Relaxed point defects in Nb3Zr5N8 (Im-3m)

Each is one defect in a periodic cell, named by the atoms that it adds and removes. Nearby atoms may have rearranged, and its site needn't be the most stable one. Unless it was free, the lattice is the bulk crystal's, which may come from another functional.

One N vacancy (N31Nb12Zr20), relaxed in PBEsol:
63
Lattice="0 0 -8.9708 0 8.9708 0 8.9708 0 0" pbc="T T T"
Nb 0 0 -6.817
N 2.228 0 -6.743
Zr 4.485 0 -6.731
N 6.743 0 -6.743
N 0 2.228 -6.743
Zr 2.246 2.246 -6.725
N 4.485 2.249 -6.722
Zr 6.725 2.246 -6.725
Zr 0 4.485 -6.731
N 2.249 4.485 -6.722
Nb 4.485 4.485 -6.705
N 6.722 4.485 -6.722
N 0 6.743 -6.743
Zr 2.246 6.725 -6.725
N 4.485 6.722 -6.722
Zr 6.725 6.725 -6.725
N 0 0 -4.485
Zr 2.24 0 -4.485
N 4.485 0 -4.485
Zr 6.731 0 -4.485
Zr 0 2.24 -4.485
N 2.249 2.249 -4.485
N 6.722 2.249 -4.485
Nb 4.485 2.266 -4.485
N 0 4.485 -4.485
Nb 2.266 4.485 -4.485
N 4.485 4.485 -4.485
Nb 6.705 4.485 -4.485
Zr 0 6.731 -4.485
N 2.249 6.722 -4.485
Nb 4.485 6.705 -4.485
N 6.722 6.722 -4.485
Nb 4.485 4.485 -2.266
Nb 0 0 -2.154
N 2.228 0 -2.228
Zr 4.485 0 -2.24
N 6.743 0 -2.228
N 0 2.228 -2.228
Zr 2.246 2.246 -2.246
N 4.485 2.249 -2.249
Zr 6.725 2.246 -2.246
Zr 0 4.485 -2.24
N 2.249 4.485 -2.249
N 6.722 4.485 -2.249
N 0 6.743 -2.228
Zr 2.246 6.725 -2.246
N 4.485 6.722 -2.249
Zr 6.725 6.725 -2.246
Nb 2.154 0 0
N 4.485 0 0
Nb 6.817 0 0
Nb 0 2.154 0
N 2.228 2.228 0
Zr 4.485 2.24 0
N 6.743 2.228 0
N 0 4.485 0
Zr 2.24 4.485 0
N 4.485 4.485 0
Zr 6.731 4.485 0
N 2.228 6.743 0
Zr 4.485 6.731 0
N 6.743 6.743 0
Nb 0 6.817 0
